Relaxed crystal structures

Na2BeSnS4 (I-4), relaxed in HSE06:
{"group": "I-4", "cell": {"a": 6.26, "c": 9.234}, "sites": [["Na", "2a", 0, 0, 0], ["Na", "2c", 0, 0.5, 0.25], ["Be", "2b", 0, 0, 0.5], ["Sn", "2d", 0, 0.5, 0.75], ["S", "8g", 0.1832, 0.2323, 0.6114]]}

NaAlSnSe4 (I-4), relaxed in HSE06:
{"group": "I-4", "cell": {"a": 6.56, "c": 9.746}, "sites": [["Na", "2a", 0, 0, 0], ["Al", "2c", 0, 0.5, 0.25], ["Sn", "2b", 0, 0, 0.5], ["Se", "8g", 0.2085, 0.2432, 0.3539]]}

NaAlSnS4 (I-4), relaxed in HSE06:
{"group": "I-4", "cell": {"a": 6.305, "c": 9.273}, "sites": [["Na", "2a", 0, 0, 0], ["Al", "2c", 0, 0.5, 0.25], ["Sn", "2b", 0, 0, 0.5], ["S", "8g", 0.1985, 0.2485, 0.3577]]}

NaInSnSe4 (I-4), relaxed in HSE06:
{"group": "I-4", "cell": {"a": 6.679, "c": 10.226}, "sites": [["Na", "2a", 0, 0, 0], ["In", "2b", 0, 0, 0.5], ["Sn", "2c", 0, 0.5, 0.25], ["Se", "8g", 0.2192, 0.2418, 0.362]]}

Na2HgSnS4 (I-4), relaxed in HSE06:
{"group": "I-4", "cell": {"a": 6.352, "c": 10.771}, "sites": [["Na", "2a", 0, 0, 0], ["Na", "2c", 0, 0.5, 0.25], ["Hg", "2b", 0, 0, 0.5], ["Sn", "2d", 0, 0.5, 0.75], ["S", "8g", 0.2118, 0.2651, 0.6285]]}

NaSnSbTe3 (P3m1), relaxed in HSE06:
{"group": "P3m1", "cell": {"a": 4.408, "c": 11.39}, "sites": [["Na", "1a", 0, 0, 0], ["Sn", "1b", "1/3", "2/3", 0.3256], ["Sb", "1c", "2/3", "1/3", 0.6673], ["Te", "1a", 0, 0, 0.5154], ["Te", "1b", "1/3", "2/3", 0.8199], ["Te", "1c", "2/3", "1/3", 0.1791]]}

Na2MgSn2S6 (C2/m), relaxed in HSE06:
{"group": "C2/m", "cell": {"a": 6.432, "b": 11.149, "c": 7.159, "beta": 107.68}, "sites": [["Na", "4g", 0, 0.1656, 0], ["Mg", "2c", 0, 0, 0.5], ["Sn", "4h", 0, 0.3321, 0.5], ["S", "4i", 0.2694, 0, 0.2951], ["S", "8j", 0.2394, 0.1723, 0.7117]]}

NaGaSnS4 (I-4), relaxed in HSE06:
{"group": "I-4", "cell": {"a": 6.294, "c": 9.341}, "sites": [["Na", "2a", 0, 0, 0], ["Ga", "2c", 0, 0.5, 0.25], ["Sn", "2b", 0, 0, 0.5], ["S", "8g", 0.2027, 0.246, 0.3587]]}
